Relaxed surfaces of Co2Ga2Ge (P-3m1)

Miller indices refer to the conventional cell with roughly a = 4.0 Å, c = 5.0 Å. A slab's termination, or an adsorbate's site, needn't be the most stable one. Unless it was free, the lattice is the bulk crystal's, which may come from another functional.

A (01-11) slab (12 Co, 12 Ga and 6 Ge atoms), relaxed in r2SCAN:
30
Lattice="3.9522 0 0 -1.9761 5.9845 0 0 0 29.7434" pbc="T T F"
Ga 1.976 3.367 7.168
Co 0 4.803 7.46
Ge 0 0.11 7.679
Co 1.976 1.203 8.393
Ga 0 2.751 8.68
Ga 0 5.172 9.831
Co 0 0.766 10.1
Ge 1.976 1.943 10.65
Co 0 3.165 11.229
Ga 1.976 4.743 11.498
Ga 0 1.127 12.62
Co 1.976 2.704 12.908
Ge 0 3.921 13.474
Co 1.976 5.116 14.013
Ga 1.976 0.708 14.31
Ga 1.976 3.095 15.433
Co 0 4.671 15.731
Ge 1.976 5.867 16.269
Co 1.976 1.099 16.836
Ga 0 2.676 17.124
Ga 0 5.045 18.245
Co 0 0.638 18.514
Ge 1.976 1.86 19.094
Co 0 3.037 19.643
Ga 1.976 4.616 19.912
Ga 0 1.052 21.064
Co 1.976 2.6 21.351
Ge 0 3.693 22.064
Co 1.976 4.985 22.284
Ga 1.976 0.436 22.575

A (11-20) slab (12 Co, 12 Ga and 6 Ge atoms), relaxed in r2SCAN:
30
Lattice="4.9091 0 0 0 6.8453 0 0 0 23.9004" pbc="T T F"
Ge 0 0 6.933
Ga 1.794 2.318 6.958
Ga 3.115 4.527 6.958
Co 4.259 2.262 7.086
Co 0.65 4.584 7.086
Ga 3.107 1.128 8.938
Ga 1.802 5.717 8.938
Co 0.677 1.122 9.013
Ge 0 3.423 8.992
Co 4.232 5.723 9.013
Ge 0 0 10.964
Ga 1.809 2.273 10.953
Co 4.243 2.28 10.961
Co 0.666 4.565 10.961
Ga 3.1 4.572 10.953
Co 0.666 1.143 12.94
Ga 3.1 1.15 12.947
Ge 0 3.423 12.936
Ga 1.809 5.696 12.947
Co 4.243 5.703 12.94
Ge 0 0 14.909
Co 4.232 2.3 14.888
Co 0.677 4.545 14.888
Ga 1.802 2.294 14.962
Ga 3.107 4.551 14.962
Co 0.65 1.161 16.815
Co 4.259 5.684 16.815
Ga 3.115 1.105 16.943
Ga 1.794 5.741 16.943
Ge 0 3.423 16.967

A (01-12) slab (12 Co, 12 Ga and 6 Ge atoms), relaxed in r2SCAN:
30
Lattice="3.9522 0 0 0 8.4237 0 0 0 24.2584" pbc="T T F"
Ge 0 0.054 6.935
Ga 0 2.849 7.032
Co 1.976 7.173 7.145
Co 1.976 1.296 7.293
Ga 0 5.67 7.274
Ga 1.976 5.673 8.978
Co 0 1.458 9.078
Ge 1.976 2.761 9.108
Co 0 4.106 9.251
Ga 1.976 8.322 9.279
Ga 0 0.033 11.011
Co 1.976 4.237 10.959
Ge 0 5.568 11.135
Ga 0 2.639 11.268
Co 1.976 6.873 11.252
Ga 1.976 2.844 12.991
Co 0 7.034 13.006
Ge 1.976 8.339 13.124
Ga 1.976 5.45 13.247
Co 0 1.246 13.3
Co 1.976 1.377 15.008
Ga 0 5.585 14.98
Ge 0 2.722 15.151
Co 1.976 4.025 15.181
Ga 0 8.234 15.28
Co 0 4.188 16.965
Ga 1.976 8.237 16.984
Co 0 6.734 17.114
Ga 1.976 2.634 17.226
Ge 1.976 5.429 17.323

A (10-10) slab (20 Co, 20 Ga and 10 Ge atoms), relaxed in r2SCAN:
50
Lattice="6.3023 0 0 1.3455 6.157 0 0 0 31.1334" pbc="T T F"
Ge 0.364 0.294 7.095
Ga 3.673 0.525 8.146
Ga 1.296 3.479 8.147
Co 5.639 1.987 8.226
Co 3.144 5.087 8.228
Ga 5.244 4.223 9.077
Co 3.347 2.697 9.29
Co 7.139 5.749 9.276
Ga 1.439 1.16 9.369
Ge 5.067 1.533 10.436
Ge 2.578 4.625 10.438
Ga 6.227 5.015 11.488
Co 0.512 0.414 11.59
Ga 2.428 1.955 11.597
Co 4.345 3.498 11.57
Co 4.538 1.122 12.709
Ga 6.46 2.682 12.712
Co 2.066 4.196 12.71
Ga 3.998 5.74 12.716
Ge 3.834 3.089 13.858
Ge 7.629 6.141 13.862
Ga 3.663 0.413 15
Co 5.59 1.961 14.985
Ga 1.184 3.49 14.993
Co 3.11 5.042 14.995
Ga 1.4 1.127 16.134
Co 3.299 2.654 16.138
Ga 5.225 4.207 16.14
Co 7.121 5.735 16.148
Ge 5.082 1.556 17.271
Ge 2.574 4.608 17.276
Co 0.525 0.418 18.425
Ga 2.41 1.956 18.417
Co 4.343 3.5 18.423
Ga 6.251 5.014 18.422
Co 4.551 1.125 19.544
Ga 3.98 5.741 19.536
Ga 6.484 2.682 19.645
Co 2.064 4.198 19.563
Ge 6.298 0.006 20.697
Ge 3.83 3.071 20.696
Ga 3.624 0.379 21.764
Co 3.061 4.999 21.843
Co 5.572 1.948 21.858
Ga 1.165 3.474 22.056
Co 3.265 2.609 22.906
Co 7.072 5.71 22.907
Ga 1.39 1.014 22.987
Ga 5.113 4.218 22.986
Ge 4.699 1.245 24.038

A (21-30) slab (32 Co, 32 Ga and 16 Ge atoms), relaxed in r2SCAN:
80
Lattice="4.9091 0 0 0 20.9129 0 0 0 24.3692" pbc="T T F"
Ge 0.404 20.785 7.078
Ga 3.174 18.589 7.429
Ga 3.177 8.165 7.473
Co 0.724 18.579 7.543
Co 0.701 8.122 7.62
Ga 1.846 5.962 7.834
Ga 1.846 16.388 7.846
Co 4.294 5.979 7.94
Co 4.297 16.405 7.978
Ge 4.899 3.747 8.203
Ge 0.035 14.184 8.263
Co 0.608 1.529 8.641
Ga 3.058 1.453 8.687
Ga 3.144 11.962 8.733
Co 0.673 11.993 8.801
Ga 1.806 9.794 8.969
Co 4.287 9.729 9.101
Ga 1.816 20.091 9.209
Co 4.228 20.167 9.172
Ge 0.001 17.919 9.644
Ge 0.047 7.462 9.661
Co 0.685 5.215 10.035
Ga 3.121 5.203 10.002
Ga 3.127 15.668 10.033
Co 0.688 15.676 10.106
Ga 1.773 2.989 10.381
Co 4.215 2.986 10.43
Ga 1.8 13.461 10.442
Co 4.236 13.458 10.508
Ge 4.867 0.753 10.829
Ge 0.012 11.203 10.89
Ga 3.09 9.019 11.225
Co 0.668 8.982 11.342
Ga 3.112 19.403 11.349
Co 0.667 19.429 11.352
Ga 1.828 6.738 11.749
Co 4.249 6.719 11.757
Ga 1.827 17.163 11.797
Co 4.26 17.198 11.796
Ge 0.009 4.471 12.151
Ge 4.9 14.948 12.219
Co 0.649 2.221 12.573
Ga 3.082 2.256 12.572
Co 0.66 12.7 12.612
Ga 3.081 12.681 12.621
Ga 1.797 0.016 13.021
Co 4.241 10.437 13.028
Co 4.242 20.903 13.017
Ga 1.819 10.4 13.145
Ge 4.897 8.216 13.479
Ge 0.042 18.666 13.54
Co 0.673 5.961 13.862
Ga 3.109 5.958 13.927
Co 0.694 16.433 13.939
Ga 3.137 16.43 13.989
Co 4.221 3.743 14.263
Ga 1.782 3.751 14.337
Co 4.224 14.204 14.335
Ga 1.788 14.217 14.368
Ge 4.908 1.5 14.725
Ge 4.862 11.957 14.708
Co 0.681 20.165 15.197
Ga 3.094 20.241 15.16
Co 0.622 9.69 15.268
Ga 3.103 9.626 15.4
Co 4.236 7.426 15.569
Ga 1.765 7.457 15.637
Co 4.301 17.89 15.729
Ga 1.851 17.966 15.682
Ge 4.874 5.235 16.107
Ge 0.01 15.673 16.166
Co 0.612 3.015 16.391
Co 0.615 13.44 16.429
Ga 3.063 3.031 16.524
Ga 3.063 13.457 16.536
Co 4.208 11.297 16.749
Co 4.185 0.84 16.827
Ga 1.736 0.83 16.94
Ga 1.732 11.254 16.896
Ge 4.505 19.547 17.292

A (31-40) slab (22 Co, 22 Ga and 11 Ge atoms), relaxed in r2SCAN:
55
Lattice="4.9091 0 0 0 14.2497 0 0 0 24.1456" pbc="T T F"
Ga 3.187 11.988 7.056
Co 0.712 11.962 7.214
Ge 0.412 3.778 7.395
Ga 1.853 9.831 7.63
Co 4.297 9.866 7.729
Ga 3.176 1.634 7.944
Co 0.716 1.612 8.026
Ge 4.903 7.681 8.197
Ga 1.833 13.726 8.423
Co 4.302 13.686 8.536
Co 0.611 5.53 8.837
Ga 3.061 5.459 8.881
Ge 0.054 11.49 9.309
Co 4.226 3.306 9.543
Ga 1.806 3.244 9.592
Co 0.685 9.299 9.897
Ga 3.124 9.296 9.863
Ge 4.887 1.11 10.168
Ga 1.776 7.13 10.438
Co 4.213 7.126 10.497
Ga 3.104 13.172 10.722
Co 0.669 13.18 10.82
Ge 4.881 4.933 11.086
Ga 1.83 10.974 11.464
Co 4.255 10.977 11.473
Co 0.665 2.748 11.774
Ga 3.104 2.744 11.783
Ge 0 8.769 12.073
Ga 1.805 0.544 12.363
Co 4.244 0.54 12.371
Co 0.654 6.562 12.673
Ga 3.079 6.564 12.682
Ge 0.028 12.605 13.06
Co 4.24 4.358 13.325
Ga 1.806 4.366 13.424
Co 0.697 10.412 13.648
Ga 3.133 10.408 13.707
Ge 0.022 2.179 13.978
Co 4.224 8.239 14.249
Ga 1.785 8.242 14.282
Ga 3.103 0.044 14.554
Co 0.683 14.232 14.602
Ge 4.855 6.048 14.837
Co 4.298 12.008 15.309
Ga 1.848 12.08 15.265
Co 0.607 3.852 15.609
Ga 3.076 3.812 15.723
Ge 0.006 9.857 15.949
Co 4.193 1.676 16.119
Ga 1.733 1.655 16.202
Co 0.612 7.672 16.416
Ga 3.056 7.707 16.516
Ge 4.497 13.76 16.75
Co 4.197 5.576 16.932
Ga 1.722 5.55 17.09

A (01-13) slab (14 Co, 14 Ga and 7 Ge atoms), relaxed in r2SCAN:
35
Lattice="3.9522 0 0 -1.9761 11.3812 0 0 0 24.1565" pbc="T T F"
Ga 0 2.803 7.122
Ge 0 0.042 7.437
Co 1.976 1.305 7.62
Co 0 10.192 7.887
Ga 1.976 8.743 8.26
Ga 1.976 5.867 8.437
Co 0 4.441 8.95
Ge 1.976 3.077 9.137
Co 0 1.762 9.341
Ga 1.976 0.285 9.821
Ga 0 9.004 9.936
Co 1.976 7.499 10.442
Ge 0 6.186 10.539
Co 1.976 4.842 10.705
Ga 0 3.361 11.23
Ga 0 0.731 11.499
Co 0 10.57 12.015
Co 0 7.958 12.142
Ge 1.976 9.264 12.078
Ga 1.976 6.415 12.658
Ga 1.976 3.785 12.926
Co 0 2.304 13.452
Ge 1.976 0.96 13.617
Co 1.976 11.028 13.714
Ga 0 9.524 14.221
Ga 0 6.861 14.336
Co 1.976 5.384 14.815
Ge 0 4.069 15.02
Co 1.976 2.705 15.206
Ga 0 1.279 15.719
Ga 1.976 9.784 15.896
Co 0 8.336 16.27
Co 0 5.841 16.537
Ge 1.976 7.105 16.72
Ga 1.976 4.343 17.035

A (21-30) slab (16 Co, 16 Ga and 8 Ge atoms), relaxed in r2SCAN with the first 17 atoms held:
40
Lattice="4.9091 0 0 0 10.4564 0 0 0 23.938" pbc="T T F"
Ga 1.8 2.988 10.029
Co 4.237 2.988 10.029
Ge 0 0.747 10.46
Co 0.673 8.963 10.891
Ga 3.11 8.963 10.891
Ga 1.8 6.722 11.322
Co 4.237 6.722 11.322
Ge 0 4.481 11.753
Co 0.673 2.241 12.185
Ga 3.11 2.241 12.185
Ga 1.8 0 12.616
Co 4.237 0 12.616
Ge 0 8.216 13.047
Co 0.673 5.975 13.478
Ga 3.11 5.975 13.478
Ga 1.8 3.734 13.909
Co 4.237 3.734 13.909
Ga 3.189 8.14 7.063
Co 0.716 8.1 7.204
Ga 1.857 5.934 7.415
Co 4.305 5.936 7.527
Ge 0.049 3.698 7.795
Ga 3.136 1.479 8.297
Co 0.678 1.505 8.366
Ga 1.818 9.751 8.596
Co 4.289 9.71 8.692
Ge 0.032 7.435 9.228
Co 0.688 5.191 9.624
Ga 3.125 5.191 9.589
Ge 0.003 1.484 14.327
Ga 3.085 9.765 14.748
Co 0.671 9.681 14.755
Ga 1.839 7.484 15.21
Co 4.285 7.417 15.253
Ge 0.002 5.212 15.711
Co 0.631 2.989 15.995
Ga 3.072 3.003 16.116
Co 4.191 0.805 16.421
Ga 1.739 0.794 16.535
Ge 4.513 9.044 16.85

A (01-14) slab (18 Co, 18 Ga and 9 Ge atoms), relaxed in r2SCAN:
45
Lattice="3.9522 0 0 0 14.5442 0 0 0 25.1095" pbc="T T F"
Ga 0 2.767 7.146
Ge 0 0.039 7.732
Co 1.976 1.311 7.783
Ga 1.976 5.935 8.199
Co 1.976 13.396 8.289
Co 0 4.547 8.833
Ga 0 11.984 8.802
Ge 1.976 3.23 9.115
Ga 0 9.14 9.252
Co 0 1.936 9.458
Co 1.976 7.756 9.91
Ga 1.976 0.509 10.073
Ge 0 6.457 10.201
Ga 1.976 12.418 10.447
Co 1.976 5.124 10.546
Co 0 10.967 11.095
Ga 0 3.71 11.191
Ge 1.976 9.663 11.311
Co 0 8.36 11.622
Ga 0 1.115 11.701
Ga 1.976 6.923 12.269
Co 1.976 14.184 12.37
Ge 0 12.887 12.555
Co 1.976 11.591 12.74
Ga 1.976 4.307 12.84
Ga 0 10.115 13.408
Co 0 2.871 13.488
Ge 1.976 1.567 13.799
Ga 0 7.52 13.918
Co 0 0.263 14.014
Co 1.976 6.106 14.564
Ga 1.976 13.357 14.662
Ge 0 4.773 14.908
Ga 1.976 10.722 15.037
Co 1.976 3.474 15.2
Co 0 9.295 15.652
Ga 0 2.09 15.857
Ge 1.976 8 15.995
Co 0 6.683 16.277
Ga 0 13.79 16.308
Co 1.976 12.379 16.82
Ga 1.976 5.295 16.911
Co 1.976 9.919 17.327
Ge 0 11.191 17.377
Ga 0 8.464 17.963

A (0001) slab (6 Co, 6 Ga and 3 Ge atoms), relaxed in r2SCAN:
15
Lattice="3.9522 0 0 -1.9761 3.4227 0 0 0 27.4373" pbc="T T F"
Ga 0 2.282 7.028
Co 1.976 1.141 8.086
Ge 0 0 8.742
Co 0 2.282 9.523
Ga 1.976 1.141 10.584
Ga 0 2.282 11.922
Co 1.976 1.141 13.055
Ge 0 0 13.719
Co 0 2.282 14.382
Ga 1.976 1.141 15.516
Ga 0 2.282 16.854
Co 1.976 1.141 17.914
Ge 0 0 18.695
Co 0 2.282 19.351
Ga 1.976 1.141 20.409

A (01-15) slab (22 Co, 22 Ga and 11 Ge atoms), relaxed in r2SCAN:
55
Lattice="3.9522 0 0 -1.9761 17.8036 0 0 0 25.6588" pbc="T T F"
Ga 0 2.728 7.169
Ge 0 0.045 7.911
Co 1.976 1.319 7.897
Ga 1.976 5.957 8.022
Co 0 16.699 8.542
Co 0 4.604 8.742
Ga 0 9.217 8.901
Ge 1.976 3.31 9.113
Ga 1.976 15.323 9.138
Co 0 2.033 9.525
Co 1.976 7.858 9.631
Ga 1.976 12.501 9.757
Ge 0 6.599 9.98
Ga 1.976 0.655 10.229
Co 1.976 5.287 10.418
Co 0 11.155 10.492
Ga 0 15.852 10.753
Ge 1.976 9.87 10.857
Ga 0 3.916 11.147
Co 0 8.581 11.305
Co 1.976 14.441 11.481
Ga 0 1.365 11.819
Ge 0 13.151 11.776
Ga 1.976 7.197 12.026
Co 1.976 11.864 12.163
Co 0 17.736 12.573
Ga 1.976 4.615 12.755
Ge 1.976 16.45 12.829
Ga 0 10.482 12.903
Co 0 15.164 13.085
Co 0 3.232 13.496
Ga 0 7.9 13.633
Ga 1.976 13.731 13.839
Ge 1.976 1.946 13.883
Co 0 0.656 14.177
Co 1.976 6.515 14.354
Ga 1.976 11.181 14.512
Ge 0 5.226 14.802
Ga 0 17.048 14.906
Co 1.976 3.941 15.167
Co 0 9.81 15.241
Ga 0 14.442 15.43
Ge 1.976 8.497 15.678
Ga 0 2.595 15.901
Co 0 7.238 16.028
Co 1.976 13.063 16.134
Ge 0 11.786 16.546
Ga 1.976 17.577 16.52
Ga 1.976 5.879 16.757
Co 1.976 10.492 16.917
Co 0 16.201 17.116
Ga 0 9.139 17.637
Ge 1.976 15.052 17.748
Co 0 13.777 17.762
Ga 1.976 12.368 18.49

A (10-10) slab (10 Co, 10 Ga and 5 Ge atoms), relaxed in r2SCAN with the first 12 atoms held:
25
Lattice="3.9522 0 0 0 4.9091 0 0 0 29.9925" pbc="T T F"
Co 0 0.673 11.574
Ga 0 3.11 11.574
Ga 1.976 1.8 12.714
Co 1.976 4.237 12.714
Ge 0 0 13.855
Co 1.976 0.673 14.996
Ga 1.976 3.11 14.996
Ga 0 1.8 16.137
Co 0 4.237 16.137
Ge 1.976 0 17.278
Co 0 0.673 18.419
Ga 0 3.11 18.419
Ge 0 0.407 7.04
Co 1.976 0.684 8.121
Ga 1.976 3.119 8.157
Ga 0 1.809 9.33
Co 0 4.235 9.27
Ge 1.976 4.88 10.41
Ga 1.976 1.811 19.625
Co 1.976 4.245 19.555
Ge 0 4.887 20.662
Co 1.976 0.593 21.885
Ga 1.976 3.059 21.983
Co 0 4.165 22.809
Ga 0 1.684 22.955
